Relaxed structures from a DFT study of Cu at the Σ3 (112)[1-10] symmetric tilt grain boundary in fcc Al

They can include metastable forms and reference structures, such as a clean host or a free molecule. Learned potentials proposed many of the starting structures, and made any amorphous part.

A periodic cell (128 Al atoms), relaxed in r2SCAN with the first 16 atoms held:
128
Lattice="5.6493 6.9189 0 -5.6493 6.9189 0 0 0 26.7754" pbc="T T T"
Al -3.531 4.851 0.653
Al -0.706 4.851 0.653
Al 2.118 4.851 0.653
Al -0.706 11.77 0.653
Al -2.118 2.657 1.684
Al 0.706 2.657 1.684
Al -2.118 9.576 1.684
Al 0.706 9.576 1.684
Al -4.943 6.509 25.64
Al -2.118 6.509 25.64
Al 0.706 6.509 25.64
Al 3.531 6.509 25.64
Al -0.706 1.928 26.274
Al -3.531 8.847 26.274
Al -0.706 8.847 26.274
Al 2.118 8.847 26.274
Al -3.533 7.243 2.214
Al -0.709 7.243 2.214
Al 2.116 7.243 2.214
Al 4.941 7.243 2.214
Al -2.123 4.987 3.146
Al 0.702 4.987 3.146
Al 3.527 4.987 3.146
Al 0.702 11.906 3.146
Al -0.709 2.661 4.048
Al 2.116 2.661 4.048
Al -0.709 9.58 4.048
Al 2.115 9.58 4.048
Al -4.951 7.269 4.757
Al -2.126 7.269 4.758
Al 0.698 7.269 4.758
Al 3.523 7.269 4.757
Al -3.543 4.975 5.6
Al -0.718 4.975 5.6
Al 2.107 4.975 5.6
Al -0.718 11.894 5.6
Al -2.136 2.653 6.452
Al 0.689 2.653 6.452
Al -2.136 9.572 6.452
Al 0.689 9.572 6.452
Al -3.551 7.266 7.243
Al -0.727 7.266 7.243
Al 2.098 7.266 7.243
Al 4.923 7.266 7.243
Al -2.144 4.959 8.047
Al 0.68 4.959 8.046
Al 3.505 4.959 8.046
Al 0.68 11.878 8.047
Al -0.733 2.652 8.882
Al 2.092 2.652 8.883
Al -0.733 9.571 8.883
Al 2.091 9.571 8.883
Al -4.975 7.262 9.717
Al -2.15 7.262 9.718
Al 0.674 7.262 9.718
Al 3.499 7.262 9.717
Al -3.566 4.96 10.475
Al -0.741 4.959 10.475
Al 2.084 4.96 10.475
Al -0.741 11.879 10.475
Al -2.151 2.654 11.311
Al 0.673 2.654 11.311
Al -2.151 9.573 11.312
Al 0.673 9.573 11.312
Al -3.57 7.285 12.237
Al -0.745 7.285 12.237
Al 2.08 7.286 12.236
Al 4.904 7.286 12.236
Al -2.162 4.95 12.884
Al 0.663 4.95 12.884
Al 3.487 4.95 12.884
Al 0.663 11.869 12.884
Al 0.665 2.018 14.041
Al -2.16 8.937 14.04
Al 0.666 8.937 14.04
Al 3.49 8.937 14.041
Al -0.751 4.216 15.069
Al 2.073 4.216 15.069
Al -0.751 11.135 15.069
Al 2.074 11.135 15.069
Al -4.985 6.549 15.609
Al -2.161 6.549 15.607
Al 0.664 6.549 15.607
Al 3.488 6.549 15.609
Al -0.747 1.888 16.532
Al -3.571 8.807 16.532
Al -0.747 8.807 16.532
Al 2.078 8.807 16.532
Al -2.158 4.207 17.434
Al 0.666 4.207 17.434
Al -2.158 11.127 17.434
Al 0.666 11.127 17.434
Al -3.566 6.522 18.145
Al -0.742 6.522 18.145
Al 2.083 6.522 18.145
Al 4.908 6.522 18.145
Al 0.677 1.897 18.987
Al -2.148 8.816 18.986
Al 0.677 8.816 18.986
Al 3.501 8.816 18.987
Al -0.733 4.219 19.842
Al 2.092 4.219 19.842
Al -0.733 11.138 19.842
Al 2.091 11.138 19.842
Al -4.963 6.527 20.636
Al -2.139 6.527 20.635
Al 0.686 6.527 20.635
Al 3.511 6.527 20.636
Al -0.726 1.915 21.437
Al -3.551 8.834 21.437
Al -0.727 8.834 21.436
Al 2.098 8.834 21.437
Al -2.129 4.225 22.278
Al 0.696 4.225 22.277
Al -2.129 11.143 22.277
Al 0.696 11.144 22.277
Al -3.539 6.533 23.113
Al -0.714 6.533 23.113
Al 2.11 6.533 23.113
Al 4.935 6.533 23.113
Al 0.699 1.914 23.866
Al -2.125 8.833 23.866
Al 0.699 8.833 23.865
Al 3.524 8.833 23.866
Al -0.706 4.224 24.701
Al 2.119 4.224 24.702
Al -0.706 11.143 24.701
Al 2.119 11.143 24.702

A slab (127 Al and 1 Cu atoms), relaxed in r2SCAN with the first 16 atoms held:
128
Lattice="5.6493 6.9189 0 -5.6493 6.9189 0 0 0 38.37" pbc="T T F"
Al -4.946 6.521 17.915
Al -2.121 6.521 17.915
Al 0.703 6.521 17.915
Al 3.528 6.521 17.915
Al -0.709 1.93 18.584
Al -3.533 8.849 18.584
Al -0.709 8.849 18.584
Al 2.116 8.849 18.584
Al -3.533 4.887 19.699
Al -0.709 4.887 19.699
Al 2.116 4.887 19.699
Al -0.709 11.806 19.699
Al -2.121 2.717 20.74
Al 0.703 2.718 20.74
Al -2.121 9.636 20.74
Al 0.703 9.636 20.74
Al 0.727 1.975 6.46
Al -2.097 8.894 6.46
Al 0.728 8.894 6.46
Al 3.552 8.892 6.46
Al -0.686 4.233 7.239
Al 2.139 4.233 7.239
Al -0.686 11.152 7.238
Al 2.139 11.152 7.238
Al -4.926 6.538 7.938
Al -2.101 6.537 7.937
Al 0.724 6.537 7.937
Al 3.548 6.537 7.939
Al -0.684 1.939 8.89
Al -3.508 8.859 8.889
Al -0.683 8.858 8.889
Al 2.142 8.858 8.889
Al -2.098 4.247 9.7
Al 0.726 4.247 9.7
Al -2.098 11.165 9.7
Al 0.727 11.166 9.7
Al -3.514 6.558 10.46
Al -0.689 6.558 10.461
Al 2.136 6.558 10.461
Al 4.96 6.558 10.461
Al 0.721 1.938 11.306
Al -2.104 8.856 11.305
Al 0.721 8.856 11.305
Al 3.545 8.856 11.306
Al -0.698 4.255 12.123
Al 2.126 4.254 12.123
Al -0.698 11.173 12.123
Al 2.126 11.173 12.123
Al -4.938 6.555 12.931
Al -2.113 6.555 12.932
Al 0.711 6.555 12.933
Al 3.536 6.555 12.931
Al -0.701 1.935 13.747
Al -3.526 8.855 13.748
Al -0.701 8.855 13.747
Al 2.124 8.854 13.747
Al -2.116 4.24 14.563
Al 0.708 4.241 14.563
Al -2.116 11.161 14.563
Al 0.708 11.16 14.563
Al -3.53 6.543 15.406
Al -0.705 6.543 15.406
Al 2.118 6.543 15.405
Al 4.944 6.543 15.405
Al 0.704 1.928 16.172
Al -2.12 8.848 16.173
Al 0.705 8.847 16.174
Al 3.529 8.847 16.172
Al -0.705 4.226 16.99
Al 2.119 4.227 16.99
Al -0.704 11.147 16.992
Al 2.121 11.146 16.99
Al -3.532 7.293 21.236
Al -0.706 7.292 21.233
Al 2.117 7.293 21.234
Al 4.942 7.294 21.236
Al -2.122 5.058 22.186
Al 0.704 5.059 22.187
Al 3.529 5.057 22.187
Al 0.702 11.976 22.188
Al -0.708 2.743 23.096
Al 2.122 2.743 23.099
Al -0.706 9.662 23.105
Al 2.114 9.661 23.098
Al -4.939 7.357 23.77
Al -2.114 7.354 23.78
Al 0.708 7.353 23.777
Al 3.531 7.355 23.77
Al -3.525 5.067 24.639
Al -0.699 5.071 24.641
Al 2.126 5.067 24.64
Al -0.7 11.99 24.643
Al -2.112 2.76 25.5
Al 0.716 2.762 25.5
Al -2.107 9.677 25.518
Al 0.71 9.676 25.521
Al 4.954 7.383 26.234
Al -3.525 7.369 26.253
Al -0.693 7.376 26.264
Al 2.136 7.37 26.254
Al -2.105 5.058 27.089
Al 0.734 5.058 27.088
Al 3.568 5.059 27.091
Al 0.71 11.978 27.089
Al -0.685 2.745 27.949
Al 2.131 2.743 27.948
Al 2.151 9.657 27.946
Al -0.686 9.721 27.993
Al -4.932 7.331 28.685
Al 3.569 7.333 28.687
Al -2.091 7.363 28.695
Al 0.73 7.364 28.695
Cu -0.67 12.037 29.364
Al -3.552 5.039 29.49
Al -0.68 5.043 29.5
Al 2.191 5.04 29.49
Al -2.102 2.713 30.462
Al 0.726 2.713 30.466
Al -2.084 9.671 30.465
Al 0.707 9.674 30.465
Al -3.498 7.342 31.134
Al -0.683 7.343 31.145
Al 2.134 7.343 31.136
Al 4.968 7.303 31.087
Al -2.114 5.07 31.911
Al 0.744 5.071 31.91
Al 3.595 5.083 31.861
Al 0.696 12.003 31.868

A slab (127 Al and 1 Cu atoms), relaxed in r2SCAN with the first 16 atoms held:
128
Lattice="5.6493 6.9189 0 -5.6493 6.9189 0 0 0 38.37" pbc="T T F"
Al -4.946 6.521 17.915
Al -2.121 6.521 17.915
Al 0.703 6.521 17.915
Al 3.528 6.521 17.915
Al -0.709 1.93 18.584
Al -3.533 8.849 18.584
Al -0.709 8.849 18.584
Al 2.116 8.849 18.584
Al -3.533 4.887 19.699
Al -0.709 4.887 19.699
Al 2.116 4.887 19.699
Al -0.709 11.806 19.699
Al -2.121 2.717 20.74
Al 0.703 2.718 20.74
Al -2.121 9.636 20.74
Al 0.703 9.636 20.74
Al 0.763 1.969 6.466
Al 3.528 8.889 6.47
Al -2.047 8.972 6.501
Al 0.687 8.976 6.509
Al -0.675 4.232 7.234
Al 2.181 4.237 7.261
Al 2.118 11.155 7.266
Cu -0.675 11.08 7.539
Al -4.955 6.481 7.929
Al 3.599 6.48 7.925
Al -2.099 6.56 7.905
Al 0.743 6.557 7.903
Al -0.677 1.916 8.88
Al -3.513 8.833 8.895
Al 2.157 8.834 8.898
Al -0.679 8.856 8.922
Al -2.095 4.238 9.685
Al 0.741 4.238 9.681
Al -2.083 11.148 9.709
Al 0.731 11.15 9.712
Al -3.518 6.542 10.446
Al -0.679 6.54 10.442
Al 2.157 6.544 10.447
Al 4.969 6.558 10.479
Al 0.723 1.941 11.309
Al -2.104 8.845 11.311
Al 0.732 8.844 11.312
Al 3.553 8.859 11.309
Al 2.132 4.249 12.128
Al -0.691 4.253 12.12
Al -0.692 11.167 12.131
Al 2.133 11.17 12.127
Al -4.93 6.556 12.934
Al -2.109 6.553 12.924
Al 0.717 6.552 12.924
Al 3.541 6.554 12.935
Al -0.696 1.934 13.748
Al -3.522 8.853 13.743
Al -0.698 8.852 13.744
Al 2.128 8.851 13.749
Al -2.113 4.238 14.562
Al 0.711 4.239 14.563
Al -2.114 11.158 14.564
Al 0.711 11.158 14.564
Al -3.527 6.543 15.405
Al -0.705 6.541 15.399
Al 2.119 6.542 15.405
Al 4.946 6.544 15.405
Al 0.708 1.928 16.171
Al -2.118 8.845 16.17
Al 0.705 8.844 16.172
Al 3.531 8.847 16.172
Al -0.704 4.226 16.991
Al 2.122 4.225 16.992
Al -0.701 11.144 16.991
Al 2.122 11.143 16.991
Al -3.532 7.296 21.245
Al -0.707 7.295 21.244
Al 2.117 7.295 21.244
Al 4.942 7.293 21.243
Al -2.122 5.056 22.188
Al 0.702 5.055 22.188
Al 3.528 5.055 22.188
Al 0.702 11.975 22.188
Al -0.708 2.736 23.098
Al 2.117 2.736 23.099
Al -0.708 9.655 23.098
Al 2.116 9.655 23.097
Al -4.943 7.348 23.783
Al -2.118 7.348 23.785
Al 0.707 7.348 23.784
Al 3.531 7.348 23.782
Al -3.527 5.062 24.642
Al -0.703 5.061 24.643
Al 2.121 5.06 24.642
Al -0.704 11.98 24.642
Al -2.115 2.751 25.51
Al 0.71 2.751 25.512
Al -2.115 9.671 25.511
Al 0.709 9.67 25.51
Al -3.523 7.369 26.265
Al -0.699 7.369 26.266
Al 2.126 7.369 26.265
Al 4.95 7.369 26.265
Al -2.103 5.056 27.094
Al 0.721 5.056 27.094
Al 3.546 5.056 27.093
Al 0.722 11.976 27.093
Al -0.691 2.755 27.961
Al 2.133 2.756 27.961
Al -0.691 9.675 27.959
Al 2.134 9.675 27.96
Al -4.923 7.365 28.7
Al -2.098 7.365 28.7
Al 0.727 7.365 28.7
Al 3.551 7.365 28.7
Al -3.506 5.054 29.513
Al -0.681 5.054 29.513
Al 2.143 5.054 29.513
Al -0.682 11.973 29.512
Al -2.102 2.735 30.481
Al 0.722 2.735 30.483
Al -2.103 9.654 30.48
Al 0.723 9.655 30.48
Al -3.508 7.348 31.156
Al -0.684 7.348 31.156
Al 2.141 7.348 31.156
Al 4.965 7.348 31.155
Al -2.095 5.091 31.95
Al 3.554 5.09 31.95
Al 0.73 12.01 31.95
Al 0.73 5.09 31.951

A slab (127 Al and 1 Cu atoms), relaxed in r2SCAN with the first 16 atoms held:
128
Lattice="5.6493 6.9189 0 -5.6493 6.9189 0 0 0 38.37" pbc="T T F"
Al -4.946 6.521 17.915
Al -2.121 6.521 17.915
Al 0.703 6.521 17.915
Al 3.528 6.521 17.915
Al -0.709 1.93 18.584
Al -3.533 8.849 18.584
Al -0.709 8.849 18.584
Al 2.116 8.849 18.584
Al -3.533 4.887 19.699
Al -0.709 4.887 19.699
Al 2.116 4.887 19.699
Al -0.709 11.806 19.699
Al -2.121 2.717 20.74
Al 0.703 2.718 20.74
Al -2.121 9.636 20.74
Al 0.703 9.636 20.74
Al 0.728 1.97 6.459
Al -2.095 8.888 6.461
Al 0.73 8.889 6.459
Al 3.554 8.889 6.459
Al -0.684 4.228 7.238
Al 2.14 4.229 7.239
Al -0.684 11.148 7.239
Al 2.14 11.148 7.237
Al -4.924 6.533 7.937
Al -2.099 6.532 7.937
Al 0.725 6.533 7.938
Al 3.55 6.534 7.938
Al -0.682 1.936 8.89
Al -3.506 8.854 8.889
Al -0.681 8.855 8.89
Al 2.142 8.855 8.889
Al -2.097 4.244 9.7
Al 0.727 4.243 9.7
Al -2.097 11.161 9.701
Al 0.728 11.163 9.7
Al -3.513 6.555 10.46
Al -0.687 6.555 10.461
Al 2.137 6.555 10.46
Al 4.961 6.555 10.46
Al 0.722 1.934 11.305
Al -2.103 8.853 11.305
Al 0.722 8.854 11.305
Al 3.547 8.853 11.306
Al -0.698 4.252 12.123
Al 2.127 4.252 12.123
Al -0.697 11.17 12.123
Al 2.127 11.172 12.122
Al -4.937 6.553 12.931
Al -2.112 6.553 12.931
Al 0.713 6.554 12.932
Al 3.538 6.552 12.931
Al -0.7 1.934 13.747
Al -3.525 8.854 13.746
Al -0.7 8.853 13.747
Al 2.125 8.853 13.747
Al -2.116 4.24 14.562
Al 0.709 4.24 14.564
Al -2.116 11.16 14.562
Al 0.709 11.159 14.563
Al -3.53 6.543 15.405
Al -0.706 6.543 15.406
Al 2.119 6.542 15.405
Al 4.945 6.542 15.404
Al 0.705 1.928 16.172
Al -2.119 8.848 16.172
Al 0.705 8.847 16.173
Al 3.53 8.846 16.171
Al -0.705 4.225 16.99
Al 2.121 4.228 16.991
Al -0.704 11.147 16.99
Al 2.121 11.145 16.991
Al -3.533 7.295 21.241
Al -0.705 7.293 21.238
Al 2.118 7.296 21.24
Al 4.942 7.295 21.238
Al -2.122 5.056 22.186
Al 0.703 5.056 22.185
Al 3.527 5.055 22.185
Al 0.702 11.974 22.186
Al -0.707 2.739 23.098
Al 2.119 2.735 23.1
Al -0.708 9.654 23.102
Al 2.114 9.658 23.098
Al -4.942 7.349 23.78
Al -2.117 7.347 23.781
Al 0.705 7.35 23.782
Al 3.532 7.354 23.775
Al -3.522 5.063 24.64
Al -0.703 5.062 24.642
Al 2.124 5.062 24.639
Al -0.7 11.981 24.637
Al -2.112 2.758 25.508
Al 0.715 2.754 25.512
Al -2.112 9.669 25.517
Al 0.711 9.672 25.513
Al -3.519 7.37 26.263
Al -0.695 7.371 26.267
Al 2.128 7.374 26.255
Al 4.954 7.374 26.252
Al -2.099 5.066 27.098
Al 0.721 5.059 27.079
Al 3.549 5.056 27.073
Al 0.728 11.979 27.078
Al 2.143 2.744 27.98
Al -0.69 2.759 27.954
Al -0.691 9.662 27.978
Al 2.138 9.676 27.954
Al -4.923 7.361 28.7
Al -2.092 7.359 28.726
Al 0.736 7.362 28.701
Al 3.555 7.364 28.683
Al -3.518 5.048 29.529
Al -0.666 5.046 29.528
Al 2.138 5.043 29.466
Al -0.672 11.966 29.468
Al -2.097 2.73 30.473
Al 0.718 2.716 30.484
Al 0.736 9.635 30.487
Al -2.099 9.738 30.581
Al -3.499 7.349 31.161
Al -0.68 7.348 31.163
Al 2.153 7.345 31.154
Al 4.964 7.345 31.154
Cu 3.557 5.268 31.511
Al 0.821 5.065 31.91
Al 0.651 11.989 31.912
Al -2.09 5.086 31.955

A slab (128 Al and 1 Cu atoms), relaxed in r2SCAN with the first 16 atoms held:
129
Lattice="5.6493 6.9189 0 -5.6493 6.9189 0 0 0 38.37" pbc="T T F"
Al -4.946 6.521 17.915
Al -2.121 6.521 17.915
Al 0.703 6.521 17.915
Al 3.528 6.521 17.915
Al -0.709 1.93 18.584
Al -3.533 8.849 18.584
Al -0.709 8.849 18.584
Al 2.116 8.849 18.584
Al -3.533 4.887 19.699
Al -0.709 4.887 19.699
Al 2.116 4.887 19.699
Al -0.709 11.806 19.699
Al -2.121 2.717 20.74
Al 0.703 2.718 20.74
Al -2.121 9.636 20.74
Al 0.703 9.636 20.74
Al 0.724 1.979 6.461
Al -2.099 8.899 6.461
Al 0.724 8.899 6.459
Al 3.549 8.9 6.46
Al -0.689 4.238 7.241
Al 2.137 4.238 7.243
Al -0.689 11.159 7.239
Al 2.136 11.159 7.239
Al -4.928 6.543 7.937
Al -2.103 6.542 7.938
Al 0.721 6.543 7.939
Al 3.545 6.543 7.939
Al -0.687 1.944 8.89
Al -3.511 8.863 8.89
Al -0.685 8.865 8.889
Al 2.138 8.864 8.889
Al -2.102 4.252 9.701
Al 0.724 4.252 9.703
Al -2.1 11.172 9.702
Al 0.723 11.172 9.701
Al -3.518 6.562 10.461
Al -0.692 6.563 10.462
Al 2.133 6.563 10.462
Al 4.956 6.564 10.461
Al 0.717 1.941 11.305
Al -2.106 8.861 11.305
Al 0.718 8.862 11.305
Al 3.543 8.86 11.305
Al -0.702 4.258 12.123
Al 2.124 4.259 12.123
Al -0.701 11.178 12.124
Al 2.123 11.178 12.123
Al -4.942 6.558 12.932
Al -2.116 6.558 12.932
Al 0.708 6.558 12.932
Al 3.533 6.558 12.932
Al -0.704 1.938 13.747
Al -3.528 8.858 13.746
Al -0.703 8.858 13.747
Al 2.121 8.857 13.747
Al -2.12 4.244 14.562
Al 0.705 4.244 14.563
Al -2.118 11.163 14.563
Al 0.706 11.164 14.563
Al -3.533 6.545 15.405
Al -0.708 6.546 15.405
Al 2.118 6.545 15.405
Al 4.941 6.545 15.406
Al 0.704 1.929 16.172
Al -2.121 8.849 16.172
Al 0.703 8.848 16.171
Al 3.528 8.848 16.171
Al -0.706 4.227 16.988
Al 2.119 4.228 16.99
Al -0.705 11.147 16.99
Al 2.12 11.146 16.99
Al 2.115 7.293 21.241
Al 4.943 7.293 21.249
Al -3.532 7.297 21.254
Al -0.708 7.296 21.251
Al -2.123 5.054 22.192
Al 0.701 5.052 22.19
Al 3.527 5.053 22.189
Al 0.703 11.972 22.191
Al -0.707 2.731 23.098
Al 2.117 2.731 23.096
Al -0.707 9.649 23.097
Al 2.118 9.648 23.098
Al -4.942 7.344 23.794
Al -2.119 7.345 23.795
Al 0.706 7.344 23.79
Al 3.532 7.343 23.788
Al -3.527 5.054 24.646
Al -0.704 5.054 24.645
Al 2.121 5.056 24.641
Al -0.705 11.972 24.646
Al -2.12 2.743 25.508
Al 0.71 2.745 25.507
Al -2.114 9.664 25.505
Al 0.714 9.662 25.507
Al -3.526 7.368 26.287
Al -0.704 7.358 26.277
Al 2.126 7.359 26.274
Al 4.954 7.36 26.276
Al 0.717 5.048 27.094
Al 3.546 5.047 27.096
Al -2.111 5.053 27.102
Al 0.727 11.972 27.102
Al -0.717 2.745 27.929
Al 2.13 2.751 27.94
Al -0.668 9.664 27.929
Al 2.133 9.672 27.973
Al 0.73 7.346 28.713
Al 3.547 7.348 28.712
Al -4.908 7.366 28.752
Al -2.118 7.364 28.751
Al 2.141 5.017 29.53
Al -3.509 5.067 29.539
Al -0.698 5.051 29.516
Al -0.671 11.97 29.515
Al 0.598 2.716 30.372
Al -1.979 9.634 30.371
Al -2.138 2.716 30.501
Al 0.758 9.635 30.505
Al -0.66 7.329 31.183
Al 2.142 7.285 31.179
Al 4.94 7.327 31.183
Al -3.513 7.489 31.334
Al -2.123 5.127 31.95
Al 0.679 5.04 31.987
Al 3.599 5.036 31.986
Al 0.748 12.044 31.95
Cu 2.136 3.061 32.182

A slab (127 Al and 1 Cu atoms), relaxed in r2SCAN with the first 16 atoms held:
128
Lattice="5.6493 6.9189 0 -5.6493 6.9189 0 0 0 38.37" pbc="T T F"
Al -4.946 6.521 17.915
Al -2.121 6.521 17.915
Al 0.703 6.521 17.915
Al 3.528 6.521 17.915
Al -0.709 1.93 18.584
Al -3.533 8.849 18.584
Al -0.709 8.849 18.584
Al 2.116 8.849 18.584
Al -3.533 4.887 19.699
Al -0.709 4.887 19.699
Al 2.116 4.887 19.699
Al -0.709 11.806 19.699
Al -2.121 2.717 20.74
Al 0.703 2.718 20.74
Al -2.121 9.636 20.74
Al 0.703 9.636 20.74
Al 3.555 8.875 6.447
Al 0.814 1.936 6.493
Al 0.649 8.859 6.491
Cu -2.088 9.054 6.889
Al -0.681 4.219 7.225
Al 2.154 4.212 7.234
Al -0.684 11.134 7.234
Al 2.148 11.139 7.225
Al -2.093 6.605 7.831
Al -4.926 6.505 7.925
Al 0.742 6.503 7.927
Al 3.557 6.516 7.938
Al -0.667 1.918 8.868
Al -3.511 8.834 8.929
Al -0.671 8.838 8.93
Al 2.132 8.839 8.867
Al -2.09 4.232 9.667
Al 0.739 4.231 9.694
Al -2.091 11.153 9.71
Al 0.73 11.151 9.694
Al -3.503 6.538 10.434
Al -0.686 6.537 10.437
Al 2.144 6.549 10.461
Al 4.964 6.55 10.46
Al 0.722 1.93 11.315
Al -2.1 8.846 11.32
Al 0.73 8.85 11.317
Al 3.55 8.857 11.296
Al -0.693 4.248 12.116
Al 2.13 4.25 12.128
Al -0.692 11.17 12.13
Al 2.133 11.167 12.119
Al -2.11 6.548 12.92
Al -4.932 6.551 12.926
Al 0.714 6.55 12.927
Al 3.54 6.554 12.931
Al -0.7 1.932 13.744
Al -3.523 8.851 13.747
Al -0.698 8.851 13.748
Al 2.13 8.852 13.746
Al -2.114 4.236 14.56
Al 0.707 4.238 14.561
Al -2.117 11.161 14.566
Al 0.71 11.157 14.562
Al -3.528 6.54 15.4
Al -0.706 6.54 15.399
Al 2.117 6.543 15.403
Al 4.944 6.543 15.403
Al 0.706 1.928 16.174
Al -2.12 8.845 16.173
Al 0.705 8.845 16.173
Al 3.53 8.846 16.171
Al -0.703 4.226 16.991
Al 2.12 4.227 16.99
Al -0.704 11.145 16.99
Al 2.12 11.146 16.99
Al -3.532 7.296 21.244
Al -0.707 7.296 21.244
Al 2.118 7.295 21.243
Al 4.941 7.294 21.246
Al -2.122 5.056 22.188
Al 0.703 5.056 22.188
Al 3.528 5.055 22.189
Al 0.702 11.975 22.188
Al -0.708 2.736 23.098
Al 2.118 2.734 23.098
Al -0.707 9.654 23.099
Al 2.117 9.655 23.099
Al -4.942 7.348 23.784
Al -2.117 7.347 23.784
Al 0.708 7.347 23.784
Al 3.532 7.347 23.784
Al -3.528 5.061 24.643
Al -0.703 5.06 24.642
Al 2.122 5.06 24.642
Al -0.703 11.979 24.642
Al -2.115 2.751 25.511
Al 0.711 2.751 25.51
Al -2.114 9.669 25.51
Al 0.71 9.67 25.511
Al -3.524 7.368 26.265
Al -0.698 7.369 26.265
Al 2.126 7.369 26.265
Al 4.95 7.368 26.265
Al -2.103 5.056 27.093
Al 0.722 5.056 27.093
Al 3.546 5.056 27.093
Al 0.722 11.975 27.093
Al -0.69 2.755 27.959
Al 2.134 2.756 27.959
Al -0.69 9.675 27.959
Al 2.134 9.674 27.96
Al -4.922 7.365 28.699
Al -2.097 7.364 28.698
Al 0.728 7.366 28.699
Al 3.552 7.365 28.699
Al -3.505 5.054 29.512
Al -0.68 5.054 29.511
Al 2.144 5.055 29.511
Al -0.68 11.974 29.511
Al -2.101 2.735 30.481
Al 0.723 2.736 30.48
Al -2.101 9.655 30.479
Al 0.724 9.655 30.481
Al -3.507 7.349 31.153
Al -0.682 7.349 31.153
Al 2.142 7.349 31.154
Al 4.967 7.349 31.154
Al -2.093 5.091 31.947
Al 0.732 5.092 31.949
Al 3.556 5.092 31.947
Al 0.732 12.011 31.948

A slab (128 Al atoms), relaxed in r2SCAN with the first 16 atoms held:
128
Lattice="5.6493 6.9189 0 -5.6493 6.9189 0 0 0 38.37" pbc="T T F"
Al -4.946 6.521 17.915
Al -2.121 6.521 17.915
Al 0.703 6.521 17.915
Al 3.528 6.521 17.915
Al -0.709 1.93 18.584
Al -3.533 8.849 18.584
Al -0.709 8.849 18.584
Al 2.116 8.849 18.584
Al -3.533 4.887 19.699
Al -0.709 4.887 19.699
Al 2.116 4.887 19.699
Al -0.709 11.806 19.699
Al -2.121 2.717 20.74
Al 0.703 2.718 20.74
Al -2.121 9.636 20.74
Al 0.703 9.636 20.74
Al 0.727 1.974 6.459
Al -2.098 8.893 6.459
Al 0.727 8.893 6.459
Al 3.551 8.893 6.459
Al -0.686 4.233 7.238
Al 2.138 4.233 7.238
Al -0.686 11.152 7.238
Al 2.138 11.152 7.238
Al -4.926 6.538 7.938
Al -2.102 6.537 7.938
Al 0.723 6.538 7.938
Al 3.548 6.538 7.938
Al -0.684 1.939 8.889
Al -3.509 8.858 8.889
Al -0.684 8.858 8.889
Al 2.141 8.858 8.889
Al -2.099 4.247 9.7
Al 0.726 4.247 9.7
Al -2.099 11.166 9.7
Al 0.726 11.166 9.7
Al -3.515 6.558 10.46
Al -0.69 6.558 10.461
Al 2.135 6.558 10.461
Al 4.959 6.558 10.461
Al 0.72 1.937 11.305
Al -2.104 8.856 11.305
Al 0.72 8.856 11.305
Al 3.545 8.856 11.305
Al -0.699 4.254 12.122
Al 2.126 4.254 12.122
Al -0.699 11.173 12.122
Al 2.126 11.173 12.122
Al -4.939 6.554 12.931
Al -2.114 6.554 12.931
Al 0.711 6.555 12.931
Al 3.535 6.554 12.931
Al -0.701 1.935 13.747
Al -3.526 8.854 13.747
Al -0.702 8.854 13.747
Al 2.123 8.854 13.747
Al -2.117 4.241 14.562
Al 0.708 4.241 14.562
Al -2.117 11.16 14.562
Al 0.708 11.16 14.562
Al -3.53 6.543 15.405
Al -0.706 6.543 15.405
Al 2.119 6.543 15.405
Al 4.943 6.543 15.405
Al 0.705 1.928 16.172
Al -2.12 8.847 16.172
Al 0.705 8.847 16.172
Al 3.529 8.847 16.172
Al -0.704 4.227 16.99
Al 2.121 4.227 16.99
Al -0.704 11.146 16.99
Al 2.121 11.146 16.99
Al -3.532 7.294 21.241
Al -0.708 7.294 21.241
Al 2.117 7.294 21.241
Al 4.942 7.294 21.241
Al -2.123 5.056 22.188
Al 0.702 5.056 22.188
Al 3.526 5.055 22.188
Al 0.702 11.974 22.188
Al -0.708 2.737 23.097
Al 2.116 2.737 23.097
Al -0.708 9.656 23.097
Al 2.116 9.656 23.097
Al -4.943 7.35 23.781
Al -2.119 7.349 23.781
Al 0.706 7.35 23.781
Al 3.53 7.35 23.781
Al -3.529 5.062 24.64
Al -0.704 5.063 24.64
Al 2.121 5.063 24.64
Al -0.704 11.982 24.64
Al -2.116 2.754 25.509
Al 0.709 2.754 25.509
Al -2.116 9.673 25.509
Al 0.708 9.673 25.509
Al -3.525 7.372 26.263
Al -0.701 7.372 26.262
Al 2.124 7.372 26.263
Al 4.949 7.372 26.263
Al -2.105 5.06 27.092
Al 0.72 5.06 27.092
Al 3.544 5.06 27.091
Al 0.72 11.979 27.091
Al -0.693 2.76 27.957
Al 2.131 2.76 27.957
Al -0.693 9.679 27.958
Al 2.132 9.679 27.958
Al -4.925 7.37 28.696
Al -2.1 7.37 28.696
Al 0.725 7.37 28.697
Al 3.549 7.37 28.696
Al -3.507 5.06 29.51
Al -0.683 5.059 29.51
Al 2.142 5.059 29.51
Al -0.683 11.978 29.509
Al -2.103 2.742 30.479
Al 0.721 2.742 30.477
Al -2.104 9.661 30.478
Al 0.721 9.661 30.478
Al -3.51 7.355 31.151
Al -0.685 7.355 31.151
Al 2.139 7.356 31.151
Al 4.964 7.355 31.151
Al -2.096 5.098 31.945
Al 0.728 5.098 31.945
Al 3.552 5.099 31.947
Al 0.727 12.017 31.945
